Relaxed crystal structures

MnS2 (Pa-3), relaxed in r2SCAN+rVV10:
{"group": "Pa-3", "cell": {"a": 6.024}, "sites": [["Mn", "4a", 0, 0, 0], ["S", "8c", 0.3998, 0.3998, 0.3998]]}

MnS2 (Pa-3), relaxed in LDA:
{"group": "Pa-3", "cell": {"a": 5.392}, "sites": [["Mn", "4a", 0, 0, 0], ["S", "8c", 0.3793, 0.3793, 0.3793]]}

MnS2 (I-42d), relaxed in r2SCAN+rVV10:
{"group": "I-42d", "cell": {"a": 5.272, "c": 9.182}, "sites": [["Mn", "4a", 0, 0, 0], ["S", "8d", 0.2513, 0.25, 0.125]]}

CrS2 (I-42d), relaxed in r2SCAN+rVV10:
{"group": "I-42d", "cell": {"a": 5.188, "c": 9.816}, "sites": [["Cr", "4a", 0, 0, 0], ["S", "8d", 0.2408, 0.25, 0.125]]}

FeS2 (I-42d), relaxed in r2SCAN+rVV10:
{"group": "I-42d", "cell": {"a": 5.015, "c": 9.745}, "sites": [["Fe", "4a", 0, 0, 0], ["S", "8d", 0.2427, 0.25, 0.125]]}

MnS2 (P21/m), relaxed in vdW-DF3-opt2:
{"group": "P2_1/m", "cell": {"a": 5.5, "b": 3.221, "c": 5.575, "beta": 90.71}, "sites": [["Mn", "2e", 0.2139, 0.25, 0.0015], ["S", "2e", 0.5849, 0.25, 0.2178], ["S", "2e", 0.9109, 0.25, 0.7343]]}

MnS2 (Fd-3m), relaxed in r2SCAN+rVV10:
{"group": "Fd-3m", "origin": 2, "cell": {"a": 9.555}, "sites": [["Mn", "16d", 0.5, 0.5, 0.5], ["S", "32e", 0.2553, 0.2553, 0.2553]]}

MnS2 (P42/nmc), relaxed in r2SCAN+rVV10:
{"group": "P4_2/nmc", "origin": 1, "cell": {"a": 3.499, "c": 10.241}, "sites": [["Mn", "2a", 0, 0, 0], ["S", "4d", 0, 0.5, 0.1305]]}
